Relaxed structures: In0.4375Ga0.5625As0.1875P0.8125/In0.1875Al0.8125P on GaAs(001)

Each layer is strained to the substrate's lattice, and an alloy is one quasirandom cell.

A superlattice of the two layers (Al20As4Ga13In15P44), relaxed in r2SCAN:
96
Lattice="7.9917 0 0 0 7.9917 0 0 0 33.3205" pbc="T T T"
In 7.971 4.012 0.745
Ga 4.06 7.981 0.66
In 7.93 7.985 0.692
In 4.015 4.007 0.775
As 2.109 7.914 2.108
P 5.879 0.01 2.187
P 5.999 3.979 2.329
P 1.989 4.084 2.26
Ga 5.961 6.025 3.547
Ga 5.951 1.959 3.606
Ga 2.032 5.999 3.604
In 2.026 1.995 3.661
P 7.973 6.094 4.836
P 4.02 5.993 4.944
P 7.868 1.893 4.993
P 4.11 2.005 5.1
In 7.933 4.047 6.345
Ga 4.065 4.053 6.35
Ga 4.059 7.942 6.327
Ga 7.924 7.934 6.311
As 1.994 7.906 7.665
P 5.993 7.884 7.695
As 2.107 4.084 7.798
P 5.886 4.104 7.819
In 5.955 1.962 9.174
Ga 2.033 6.045 9.241
Ga 5.961 6.033 9.163
In 2.035 1.95 9.27
P 7.959 6.002 10.463
P 4.035 6.119 10.584
P 7.961 2.011 10.683
P 4.028 1.878 10.803
In 4.024 4.059 12.086
In 7.951 4.073 12.116
Ga 4.067 7.932 12.137
In 7.914 7.935 12.097
As 2.076 7.866 13.541
P 2.007 4.118 13.577
P 5.968 4.014 13.685
P 5.906 7.964 13.651
In 2.016 2.033 14.979
Ga 5.953 2 14.975
Ga 2.021 5.946 15.031
Ga 5.958 5.983 15.007
P 7.881 2.083 16.348
P 7.98 5.905 16.296
P 4.088 1.997 16.44
P 3.998 5.982 16.388
Al 4.018 4.001 17.725
Al 7.958 4.005 17.726
Al 4.012 7.976 17.718
In 7.973 7.975 17.755
P 2.009 3.991 19.031
P 2.116 0 19.127
P 5.974 4.011 19.086
P 5.87 7.977 19.167
Al 2.047 2.014 20.398
Al 5.942 2.012 20.415
Al 2.048 5.974 20.397
Al 5.943 5.978 20.441
P 0.003 1.996 21.607
P 0.01 5.993 21.616
P 3.99 2.008 21.814
P 3.985 5.981 21.822
In 0.006 0.001 23.15
In 0.005 3.992 23.148
Al 3.993 3.993 23.15
Al 3.993 0 23.16
P 2.097 0 24.596
P 2.111 3.994 24.569
P 5.885 3.995 24.564
P 5.898 7.991 24.59
Al 2.048 2.013 25.884
Al 5.948 2.014 25.883
Al 2.048 5.977 25.885
Al 5.948 5.977 25.885
P 0.005 2.102 27.116
P 0.004 5.89 27.12
P 3.996 1.998 27.264
P 3.997 5.994 27.268
In 0.007 0.002 28.54
Al 3.998 0.003 28.584
Al 0.009 3.993 28.558
Al 3.994 3.994 28.58
P 2.011 3.995 29.92
P 5.99 3.99 29.891
P 2.092 0.002 29.982
P 5.909 0.007 29.968
Al 5.973 2.012 31.249
Al 5.974 5.981 31.221
Al 2.031 2.002 31.268
Al 2.032 5.991 31.264
P 7.989 2.017 32.506
P 7.976 5.982 32.48
P 4.011 1.941 32.613
P 4.028 6.051 32.589
